Relaxed structures from a DFT study of Ru on In's site in In2O3 (Ia-3); on the In site with 6 O at a mean 2.18 Å

They can include metastable forms, forms that only their symmetry keeps from distorting, and reference structures, such as a clean host or a free molecule. Many lattices were held, and may come from another functional. Learned potentials proposed many of the starting structures, and made any amorphous part.

A supercell with the defect (63 In, 96 O and 1 Ru atoms, charge +2, net moment 3 μB), relaxed in HSE06:
160
Lattice="0 -10.157 -10.157 0 -10.157 10.157 -10.157 0 10.157" pbc="T T T"
In -2.188 -10.167 -7.604
O -0.97 -11.573 -6.495
O -1.403 -8.809 -6.114
In -2.55 -12.359 -5.078
In 0 -5.079 -5.078
O -1.419 -13.889 -4.114
O -3.648 -8.817 -4.124
O -4.114 -11.576 -3.731
O -1.349 -11.128 -3.694
O -0.969 -6.508 -3.745
In 0.001 -12.704 -2.884
In -2.203 -15.235 -2.55
In -2.198 -5.094 -2.551
In -2.884 -10.156 -2.546
In -0.009 -17.76 -2.189
In -5.078 -12.707 -2.203
O -3.732 -14.271 -1.419
O -6.496 -11.127 -1.416
O -1.346 -9.191 -1.425
O -4.111 -8.742 -1.351
O -0.955 -3.655 -1.355
O -0.971 -13.852 -1.348
O -1.416 -16.654 -0.971
O -3.695 -11.506 -0.971
O -1.416 -6.416 -0.972
In -0.005 -15.239 0.012
In -2.547 -13.041 0.001
In -7.603 -12.346 -0.009
In 0 -10.157 0
In -5.081 -10.145 -0.005
In -2.537 -7.961 -0.004
In -5.078 -5.078 0
In -2.539 -2.898 -0.041
Ru 0 0 -0.001
O -1.287 -1.25 0.803
O -3.651 -16.584 0.976
O -1.426 -11.503 0.966
O -6.501 -8.802 0.955
O -3.649 -6.412 0.968
O -0.803 -19.026 1.249
O -4.124 -13.805 1.34
O -6.113 -11.56 1.348
O -8.907 -10.958 1.288
O -0.966 -8.731 1.346
O -4.095 -3.643 1.333
O -1.351 -14.268 1.415
O -3.74 -9.185 1.416
O -6.423 -6.042 1.434
O -1.348 -4.043 1.403
In -0.004 -12.694 2.196
In -5.063 -7.606 2.197
In -2.885 -15.227 2.545
In -2.195 -10.153 2.537
In -7.259 -10.115 2.539
In -2.882 -5.065 2.537
In -5.092 -12.694 2.883
In -10.116 -7.618 2.898
In -0.001 -7.61 2.884
In -5.087 -2.544 2.885
O -1.333 -16.219 3.643
O -3.745 -11.125 3.649
O -1.34 -6.033 3.648
O -4.104 -16.654 3.733
O -6.425 -14.261 3.661
O -9.181 -13.808 3.729
O -0.972 -11.573 3.741
O -8.802 -9.202 3.656
O -6.042 -8.722 3.734
O -4.101 -6.492 3.735
O -6.422 -4.101 3.665
O -3.729 -0.975 3.652
O -3.665 -13.892 4.101
O -6.515 -11.49 4.095
O -1.415 -8.806 4.111
O -8.724 -6.423 4.115
O -3.66 -3.732 4.104
In -2.537 -17.432 5.065
In -5.077 -15.234 5.08
In -7.613 -13.041 5.087
In -2.551 -12.354 5.063
In -10.145 -10.162 5.076
In -5.079 -10.157 5.078
In -0.012 -10.151 5.082
In -7.606 -7.96 5.094
In -2.544 -7.272 5.07
In -5.08 -5.079 5.078
In 0 -5.078 5.079
In -7.621 -2.882 5.092
In -5.078 0 5.079
O -1.434 -13.891 6.042
O -8.742 -11.508 6.046
O -6.497 -16.581 6.053
O -3.643 -8.824 6.061
O -6.492 -6.422 6.056
O -6.056 -13.821 6.422
O -4.115 -11.591 6.423
O -9.185 -8.741 6.417
O -0.976 -6.505 6.428
O -6.053 -3.66 6.425
O -6.428 -19.338 6.506
O -3.735 -16.213 6.492
O -8.817 -14.281 6.509
O -1.355 -11.112 6.501
O -6.412 -9.189 6.508
O -3.732 -6.053 6.497
O -8.824 -4.095 6.514
In -5.07 -17.769 7.273
In -0.042 -12.696 7.258
In -5.065 -7.62 7.275
In -7.274 -15.249 7.62
In -7.961 -10.161 7.62
In -2.899 -10.199 7.617
In -7.273 -5.087 7.613
In -5.094 -12.708 7.96
In -10.154 -7.62 7.962
O -3.734 -14.272 8.723
O -6.416 -11.128 8.741
O -8.806 -6.046 8.742
O -6.062 -16.671 8.824
O -8.808 -16.271 8.754
O -9.19 -11.583 8.812
O -4.041 -8.754 8.809
O -6.033 -6.509 8.817
O -1.248 -9.358 8.87
O -9.356 -1.288 8.908
O -6.508 -13.901 9.189
O -3.656 -11.512 9.202
O -8.732 -8.811 9.191
O -6.506 -3.729 9.182
O -8.869 -19.065 9.355
In -10.152 -5.075 10.145
In -7.618 -17.416 10.199
In -7.62 -12.353 10.161
In -5.075 -10.169 10.162
In -2.553 -7.968 10.168
In -7.61 -7.273 10.156
In -5.079 -5.079 10.157
O -8.741 -13.898 11.129
O -6.462 -8.808 11.128
O -8.741 -3.661 11.127
O -9.202 -16.659 11.512
O -6.046 -11.572 11.508
O -9.185 -6.462 11.506
O -8.811 -11.124 11.583
O -3.662 -9.187 11.574
O -6.425 -6.043 11.576
In -10.147 -2.553 12.346
In -5.079 -7.607 12.36
In -7.96 -15.22 12.709
In -7.273 -10.158 12.704
In -7.954 -5.079 12.707
O -9.189 -13.806 13.902
O -8.808 -9.186 13.852
O -6.043 -8.737 13.889
O -6.51 -11.497 14.281
O -8.738 -6.425 14.271
In -7.606 -7.954 15.235
O -8.754 -11.506 16.272
O -9.187 -8.741 16.653
In -7.968 -10.147 17.76
